Relaxed structures: amorphous Si62Zn22P16 oxide

A learned potential made each cell by melting and quenching, and DFT then relaxed it at 0 K.

A cell of the glass, with its volume free (O67P6Si22Zn8), relaxed in r2SCAN+rVV10:
103
Lattice="11.5018 0 0 0 11.5018 0 0 0 11.5018" pbc="T T T"
O 6.217 8.976 0.018
O 11.362 1.609 0.102
O 4.472 4.021 0.131
O 0.495 7.225 0.125
Zn 7.329 1.208 0.289
O 9.099 5.851 0.421
O 11.085 9.73 0.439
Si 2.806 9.703 0.492
Si 5.245 7.851 0.677
Si 0.585 5.758 0.77
O 3.82 8.563 0.997
O 3.404 1.838 1.144
O 2.049 5.371 1.297
P 11.389 1.661 1.576
O 1.821 10.119 1.731
O 6.975 2.017 1.914
Si 0.208 10.188 1.863
Si 9.501 5.933 1.987
O 5.928 7.351 2.049
O 11.113 5.718 2.059
O 11.301 0.256 2.221
O 1.174 2.361 2.176
O 10.261 2.519 2.159
P 2.744 2.15 2.469
O 9.129 7.376 2.525
O 8.884 4.694 2.827
Si 2.676 5.112 2.775
O 3.206 3.558 2.873
O 8.551 9.885 2.88
O 3.935 6.02 3.041
O 11.108 9.22 2.991
Si 9.556 8.733 3.284
Si 9.63 3.389 3.441
O 2.954 1.158 3.539
Si 6.969 2.114 3.485
Si 5.208 6.95 3.451
O 1.536 5.227 3.895
O 8.489 2.448 4.07
O 6.047 3.394 4.069
Zn 7.721 10.903 4.093
O 6.437 0.78 4.234
O 6.284 5.871 4.186
O 4.834 8.17 4.342
O 10.815 3.819 4.42
O 9.575 8.329 4.861
Si 0.775 4.276 4.978
P 6.08 4.603 5.025
Zn 2.872 1.757 5.478
O 1.622 3.065 5.479
O 7.447 4.502 5.869
O 4.91 4.634 5.941
O 0.49 7.864 5.934
O 8.237 11.06 5.942
O 10.561 1.191 6.015
Zn 3.995 8.289 6.025
Si 10.493 8.559 6.142
Zn 6.272 0.487 6.231
O 0.446 5.372 6.185
O 4.109 0.824 6.417
O 10.642 10.103 6.541
O 2.627 6.656 6.569
O 3.014 9.798 6.562
Si 9.66 11.403 6.592
O 6.911 2.209 6.746
P 1.147 6.659 6.688
O 9.237 3.236 7.021
P 7.716 3.409 7.006
O 5.331 7.501 7.229
O 5.569 10.47 7.198
Si 3.961 10.895 7.199
Si 10.301 1.999 7.448
O 9.832 7.744 7.381
Zn 4.63 5.815 7.579
Zn 6.306 8.846 7.978
O 9.487 0.677 8.055
O 0.655 6.767 8.165
O 11.43 2.632 8.323
O 7.332 4.098 8.316
Si 10.672 7.311 8.679
O 3.511 11.186 8.764
O 4.455 4.935 9.177
O 9.892 6.151 9.433
O 7.49 9.291 9.407
O 10.997 8.579 9.608
Si 7.521 3.61 9.917
Si 4.276 0.088 10.102
Zn 0.519 2.699 10.05
O 5.773 10.948 10.051
O 7.146 2.115 10.179
O 9.123 3.795 10.236
O 4.374 1.675 10.307
Si 5.12 5.122 10.601
P 6.908 10.026 10.595
O 2.155 3.151 10.702
O 6.726 4.801 10.653
Si 9.849 5.143 10.681
O 1.868 9.197 10.761
Si 0.35 8.691 10.958
O 11.389 4.758 11.149
Si 3.569 2.75 11.212
O 4.976 6.637 11.177
O 7.827 10.878 11.419
O 3.604 10.966 11.433

A cell of the glass, with its volume free (O67P6Si22Zn8), relaxed in r2SCAN+rVV10:
103
Lattice="11.525 0 0 0 11.525 0 0 0 11.525" pbc="T T T"
Si 4.373 4.495 0.034
O 10.651 9.416 0.006
O 0.336 1.724 0.412
O 4.807 1.454 0.847
Si 0.083 3.179 1.076
O 4.787 8.374 1.348
O 10.037 3.434 1.458
O 4.293 3.93 1.543
Si 11.104 9.554 1.476
O 9.035 5.755 1.977
O 0.721 8.51 1.976
O 0.007 11.022 2.043
Si 4.45 2.414 2.127
O 7.809 3.626 2.361
P 9.196 4.323 2.432
O 2.763 6.897 2.4
O 0.927 3.368 2.465
O 9.763 9.195 2.465
Si 4.23 7.648 2.636
O 3.073 1.928 2.799
Si 1.294 7.327 2.938
O 0.052 6.271 3.003
Zn 9.803 7.2 2.977
O 5.646 2.354 3.176
O 5.287 6.492 3.151
Si 1.732 2.428 3.536
Si 0.542 11.164 3.562
Si 6.968 3.125 3.691
O 1.897 10.356 3.739
O 9.752 4.189 3.842
O 4.037 8.749 3.818
O 0.763 1.196 3.943
Si 9.479 9.795 4.005
O 8.271 10.858 4.107
O 7.912 2.046 4.402
O 6.548 4.485 4.458
O 1.531 7.754 4.496
Si 3.237 9.942 4.534
O 10.85 10.573 4.494
Zn 11.232 5.049 4.566
Si 5.693 5.871 4.581
O 4.14 11.294 4.556
O 9.332 8.322 4.695
O 2.079 3.203 4.924
Si 7.899 0.586 5.154
O 4.361 5.658 5.447
O 6.628 6.974 5.4
O 6.384 0.437 5.64
Si 4.814 0.527 5.824
O 4.26 2.059 5.872
O 0.703 5.654 5.939
Si 1.404 7.085 5.97
O 2.883 9.576 6.073
Si 2.975 2.929 6.278
O 8.885 0.526 6.371
Zn 9.401 7.774 6.511
Zn 10.643 0.394 6.676
O 0.441 8.18 6.738
O 5.244 8.886 6.744
Si 6.119 7.574 6.811
O 2.744 6.959 6.851
O 3.356 4.216 7.126
Si 3.84 5.777 7.067
O 0.526 10.723 7.088
O 9.553 6.067 7.192
O 4.4 11.327 7.196
Si 3.961 9.766 7.301
O 2.08 2.051 7.373
O 11.116 2.112 7.482
O 5.366 6.34 7.603
P 0.074 9.384 7.627
O 7.476 8.019 7.666
O 10.048 9.307 7.671
P 0.841 2.239 8.275
Si 9.058 5.667 8.647
O 3.517 9.316 8.727
O 7.706 4.863 8.803
O 3.514 5.794 8.927
O 0.962 3.624 8.962
O 0.503 9.144 9.076
P 7.658 8.176 9.254
O 0.908 1.184 9.397
Zn 6.128 5.574 9.4
O 10.258 4.984 9.523
O 8.825 7.163 9.523
O 8.111 9.525 9.673
O 1.138 6.089 9.755
O 6.345 7.693 9.831
Zn 10.064 9.323 9.823
O 4.694 0.71 9.929
Si 0.231 4.73 9.936
Zn 2.238 9.581 10.031
P 2.655 6.213 10.089
O 4.721 3.196 10.594
O 2.946 7.577 10.66
P 4.29 1.699 10.899
Si 1.412 0.943 10.974
O 2.74 1.916 11.116
O 2.892 5.118 11.193
O 5.418 5.64 11.187
Zn 4.976 7.675 11.214
O 1.695 10.947 11.204
O 0.379 4.284 11.47

A cell of the glass, with its volume free (O66P6Si22Zn7), relaxed in r2SCAN+rVV10:
101
Lattice="11.1632 0 0 0 11.1632 0 0 0 11.1632" pbc="T T T"
O 7.656 1.721 0.005
O 5.542 9.204 0.029
O 5.116 5.474 0.1
O 8.021 8.499 0.156
Si 8.903 7.169 0.257
O 0.157 1.771 0.377
O 10.438 7.531 0.706
Si 1.505 0.945 0.877
Si 5.124 4.068 0.919
O 1.137 4.137 1.037
O 3.81 7.792 1.223
O 8.295 6.282 1.488
Zn 6.598 9.047 1.638
O 1.199 10.723 1.577
O 3.714 4.003 1.738
O 6.42 4.119 1.859
O 5.143 1.479 1.989
O 2.153 1.908 2.047
Si 2.22 3.506 2.077
O 1.493 7.243 2.136
Si 11.098 7.528 2.179
O 6.768 10.692 2.537
Si 2.999 7.596 2.562
P 6.223 0.899 2.8
O 7.499 1.853 2.865
Si 8.893 5.766 2.89
Si 7.304 3.441 3.023
O 8.764 4.172 3.035
O 10.892 8.957 2.986
O 10.39 6.345 3.056
O 6.192 8.028 3.374
O 3.061 8.994 3.408
Zn 1.363 10.478 3.363
O 1.595 3.959 3.554
O 3.51 6.422 3.559
O 8.446 8.846 3.763
O 7.983 6.409 4.104
Si 9.896 9.443 4.183
O 5.773 0.955 4.337
P 7.364 7.833 4.284
O 0.092 2.09 4.377
O 6.516 3.779 4.374
O 9.957 11.03 4.355
P 0.909 3.321 4.797
Si 3.152 9.296 5.037
Si 3.729 6.394 5.168
O 1.794 10.163 5.209
Si 10.167 1.178 5.38
O 4.459 10.116 5.395
O 5.265 5.931 5.459
O 10.421 8.599 5.451
Si 5.646 0.009 5.616
O 8.848 2.054 5.614
O 2.126 2.785 5.633
O 0.082 4.309 5.561
Si 5.922 4.435 5.685
O 3.302 7.84 5.757
O 7.224 7.95 5.794
O 2.813 5.273 5.9
O 6.995 10.339 5.911
O 4.699 3.458 6.151
Si 3.166 3.782 6.428
O 10.934 0.78 6.688
O 7.123 4.663 6.741
Zn 8.524 3.329 6.887
O 5.335 0.863 6.953
P 10.221 8.427 7.007
Si 7.348 9.262 7.106
Zn 10.81 5.35 7.173
O 9.852 6.982 7.213
Zn 1.073 10.696 7.173
O 8.985 9.325 7.319
Zn 6.574 6.289 7.71
O 0.265 8.948 7.699
O 2.786 3.572 7.994
O 6.778 8.102 8.149
O 9.49 4.29 8.272
O 1.183 5.503 8.307
O 2.518 11.043 8.253
O 6.921 10.484 8.404
Si 5.861 0.583 8.453
O 5.113 5.391 8.508
O 6.597 2.001 8.88
P 1.962 4.434 8.986
O 4.727 0.29 9.535
O 1.069 3.412 9.697
Si 3.131 11.067 9.696
Si 8.996 4.633 9.777
Si 4.409 5.83 9.847
O 4.106 7.411 9.83
Zn 6.901 9.079 9.853
O 7.51 3.982 9.983
O 2.947 5.009 10.005
O 8.861 6.235 10.075
P 6.848 2.588 10.325
O 3.03 9.65 10.515
O 2.476 0.96 10.751
O 5.423 2.983 10.855
O 9.992 4.035 10.906
Si 4.088 8.55 10.978
Si 0.239 3.313 11.124

A cell of the glass, with its volume free (O67P6Si22Zn8), relaxed in r2SCAN+rVV10:
103
Lattice="11.4271 0 0 0 11.4271 0 0 0 11.4271" pbc="T T T"
O 5.92 2.618 0.04
Si 2.327 4.522 0.036
Si 1.77 9.809 0.218
O 8.488 4.71 0.388
Si 8.521 1.229 0.516
O 3.756 4.006 0.528
O 0.204 9.924 0.467
O 9.886 0.387 0.61
O 7.244 0.193 0.676
O 3.668 1.417 0.92
Si 6.171 10.442 0.939
Si 4.645 2.726 0.96
O 4.14 7.061 1.082
O 1.412 4.85 1.351
Si 8.526 8.684 1.361
O 2.608 10.425 1.437
O 6.968 9.161 1.54
Si 10.661 10.716 1.501
O 8.501 2.339 1.722
O 10.625 3.846 1.714
Si 8.965 3.892 1.665
Si 3.554 0.177 1.964
O 5.051 10.942 2.021
O 8.623 7.237 2.079
O 9.536 9.692 2.132
O 6.284 5.995 2.215
P 0.512 4.163 2.41
Si 4.787 6.522 2.419
O 5.012 3.003 2.543
O 1.137 2.76 2.721
O 0.066 11.322 2.712
Si 7.755 6.154 2.899
O 8.491 4.72 2.99
O 3.857 5.363 3.084
O 2.887 0.777 3.342
O 4.838 7.759 3.526
O 0.398 5.053 3.584
Si 4.306 3.905 3.666
Si 2.023 2.025 3.916
Zn 10.671 11.224 4.329
O 3.058 3.183 4.367
O 7.478 6.651 4.423
O 0.054 8.013 4.54
Zn 1.179 6.432 4.735
O 10.064 1.577 4.802
O 5.383 4.272 4.832
O 2.73 7.631 4.866
P 4.188 7.748 4.934
O 1.087 1.677 5.213
O 9.141 8.435 5.277
P 10.652 8.588 5.631
O 4.886 6.576 5.71
O 4.67 9.011 5.655
Si 8.043 7.312 5.763
P 11.051 1.94 5.878
O 10.806 10.093 5.87
P 5.272 5.108 6.141
O 10.969 3.457 6.193
O 1.413 5.403 6.259
O 6.44 10.81 6.321
O 6.943 8.161 6.572
O 6.672 5.132 6.682
O 8.898 6.32 6.71
Si 5.886 9.363 6.745
O 5.094 1.74 6.775
O 7.798 1.659 6.912
O 10.916 7.877 6.999
Si 6.432 0.844 7.103
O 10.952 1.122 7.129
Si 0.514 4.471 7.123
O 4.194 4.655 7.064
Zn 7.477 3.461 7.266
Si 10.056 6.689 7.793
Zn 10.146 10.911 7.844
O 2.486 11.122 7.893
O 1.328 3.427 8.039
Zn 4.072 0.639 8.131
O 10.902 5.35 8.054
Zn 4.798 3.279 8.24
O 5.212 9.35 8.212
O 6.005 0.39 8.657
O 8.821 9.884 8.705
O 0.28 10.286 8.823
O 6.563 3.496 8.971
P 1.493 11.115 9.035
O 9.443 7.302 9.13
O 3.448 2.278 9.16
Si 1.867 2.584 9.282
O 1.09 1.154 9.429
Si 8.603 8.618 9.65
O 7.014 8.184 9.685
Si 5.559 8.862 9.737
Zn 6.573 1.551 9.968
O 4.401 7.761 10.028
O 2.267 10.615 10.304
O 8.389 1.946 10.514
O 1.524 3.432 10.617
Zn 7.431 3.879 10.592
O 2.624 5.879 10.65
O 5.485 9.995 10.931
Si 3.339 7.254 11.118
O 8.965 8.738 11.237
O 2.141 8.273 11.399

A cell of the glass, with its volume free (O64P4Si23Zn8), relaxed in r2SCAN+rVV10:
99
Lattice="11.1589 0 0 0 11.1589 0 0 0 11.1589" pbc="T T T"
O 5.079 2.031 0.036
O 7.255 4.001 0.018
O 3.262 10.445 0.068
Si 4.056 3.283 0.221
O 9.489 0.301 0.306
O 9.663 3.119 0.447
Si 4.728 9.982 0.565
P 0.749 8.271 0.79
Si 8.125 3.209 1.087
O 7.584 1.693 1.287
O 10.572 8.554 1.454
Si 8.596 0.413 1.649
O 1.979 8.353 1.749
O 3.707 3.346 1.797
O 7.976 10.113 2.042
O 4.87 10.154 2.112
O 3.11 5.877 2.18
O 8.204 4.052 2.435
Zn 8.992 8.508 2.704
Si 2.968 4.371 2.777
Si 2.387 7.175 2.826
O 8.286 6.749 2.933
O 9.319 1.038 2.981
O 1.38 4.146 3.09
Zn 6.272 10.378 3.287
Si 8.604 5.288 3.405
O 0.936 6.717 3.39
O 10.129 4.994 3.883
O 3.387 7.726 3.92
Si 0.55 5.24 3.976
O 3.725 4.178 4.196
O 3.624 1.473 4.384
O 5.973 2.959 4.416
O 7.212 0.269 4.526
Si 8.618 0.977 4.452
O 5.654 8.972 4.641
O 7.61 4.889 4.719
O 9.069 8.806 4.695
Si 4.353 2.845 4.83
Si 4.113 8.699 4.974
O 3.221 10.031 4.982
O 8.368 2.559 5.052
P 7.179 3.506 5.215
Si 2.908 0.386 5.409
O 9.776 0.465 5.404
O 1.302 0.576 5.411
Zn 7.303 8.293 5.381
O 1.095 5.227 5.509
O 10.598 7.131 6.065
Si 9.948 8.605 6.052
Si 11.112 0.204 6.259
O 4.329 2.922 6.437
O 11.088 9.714 6.432
O 3.916 7.903 6.46
O 6.533 7.136 6.602
O 6.792 3.623 6.68
Si 0.225 5.867 6.742
O 3.573 0.61 6.851
O 4.644 5.381 7.044
Si 5.104 6.936 7.197
O 8.743 8.633 7.165
O 10.427 4.717 7.292
Zn 10.478 2.903 7.442
O 10.977 1.147 7.547
Si 5.51 4.143 7.667
Si 3.828 1.923 7.819
Zn 2.362 7.992 7.89
O 1.088 6.556 7.977
O 2.289 2.397 8.204
O 4.752 3.082 8.629
O 6.462 4.851 8.802
O 4.858 7.364 8.768
Si 8.586 8.931 8.754
O 2.321 9.573 8.803
O 9.045 10.448 9.024
O 4.354 0.812 9.101
O 9.208 2.808 9.161
O 7.064 8.684 9.253
O 6.792 1.467 9.387
Zn 10.93 6.619 9.553
O 9.675 8.103 9.647
Zn 8.627 0.993 9.677
Si 1.678 2.214 9.679
O 0.337 3.119 9.881
O 1.404 0.669 10.031
Si 5.907 7.802 9.956
P 5.535 1.056 10.069
O 9.958 5.074 10.11
Si 2.09 10.362 10.145
P 10.048 3.596 10.171
Si 6.272 4.992 10.39
O 2.659 2.943 10.709
O 6.583 6.537 10.711
Zn 10.017 9.795 10.732
O 5.801 10.913 10.846
O 4.76 4.65 10.909
O 0.875 9.55 11.017
O 0.867 7.026 11.131
O 5.044 8.525 11.099

A cell of the glass, with its volume free (O65P6Si21Zn8), relaxed in r2SCAN+rVV10:
100
Lattice="11.4381 0 0 0 11.4381 0 0 0 11.4381" pbc="T T T"
Si 0.205 5.614 0.051
Zn 0.535 8.586 0.333
O 8.499 3.902 0.536
Si 5.369 1.98 0.76
O 11.3 6.901 0.929
O 6.329 0.641 1.063
Si 0.976 2.89 1.11
P 7.883 0.698 1.179
O 0.319 4.394 1.162
O 8.67 10.89 1.187
O 11.076 1.965 1.266
Zn 10.689 0.014 1.375
Zn 9.694 3.194 1.926
O 5.238 2.831 2.092
O 8.229 1.675 2.313
O 2.018 2.522 2.294
O 0.193 8.768 2.569
Zn 0.533 6.799 2.775
O 2.345 6.547 2.972
O 10.889 11.053 3.27
O 4.33 4.872 3.534
O 2.51 0.23 3.575
Si 4.942 3.399 3.593
O 10.776 5.496 3.562
Si 2.409 1.839 3.712
P 11.338 9.693 3.725
O 9.42 3.438 3.896
Si 3.126 5.811 4.125
Zn 7.788 2.107 4.182
O 3.858 2.358 4.203
O 3.768 9.416 4.37
O 6.311 3.339 4.47
P 10.149 4.626 4.58
O 10.295 8.988 4.655
O 1.139 9.751 4.661
Si 2.598 10.499 4.693
O 1.309 2.298 4.803
O 2.104 4.85 4.976
O 7.206 0.643 5.246
O 3.817 6.85 5.169
O 9.111 5.45 5.386
Si 4.375 8.321 5.446
O 6.013 8.282 5.5
Si 1.302 3.664 5.681
O 11.12 4.086 5.665
O 2.725 11.094 6.191
Si 9.953 9.06 6.26
Zn 5.983 3.287 6.411
O 8.544 8.283 6.41
O 5.207 11.122 6.42
P 6.54 0.421 6.598
Si 7.001 7.855 6.706
O 9.835 10.61 6.684
O 7.043 6.202 6.761
O 4.356 3.909 6.862
Si 8.394 5.365 6.851
O 3.9 8.884 6.887
O 8.087 3.744 7.05
O 1.79 3.388 7.177
O 11.113 8.371 7.153
Si 3.865 10.491 7.22
O 6.363 1.698 7.39
O 7.396 10.89 7.444
O 9.113 1.317 7.946
Si 3.21 3.779 7.924
Si 8.947 11.134 7.95
O 9.326 5.852 8.067
O 6.533 8.42 8.121
Si 8.884 2.844 8.205
O 0.502 5.569 8.262
O 10.325 3.508 8.433
O 3.062 5.241 8.628
O 1.832 7.692 8.633
Si 0.439 8.57 8.59
Si 10.542 5.071 8.829
O 0.822 10.128 8.837
O 3.751 10.753 8.751
O 3.391 2.643 9.093
Si 1.82 6.13 9.06
O 9.221 10.424 9.309
O 8.013 3.241 9.551
P 6.296 8.351 9.721
O 10.963 8.051 9.834
O 5.007 7.564 9.916
Zn 9.152 8.673 9.963
Zn 3.991 9.315 10.049
O 1.898 0.639 10.216
O 7.587 7.699 10.247
O 6.057 9.761 10.215
Si 1.313 10.597 10.329
Si 2.823 1.921 10.402
O 10.478 5.193 10.432
O 1.566 5.901 10.655
P 7.804 2.987 11.033
O 2.277 9.44 10.974
O 1.817 2.935 11.179
O 6.275 2.935 11.192
O 8.303 1.499 11.271
O 4.052 1.556 11.432
O 0.073 10.507 11.41
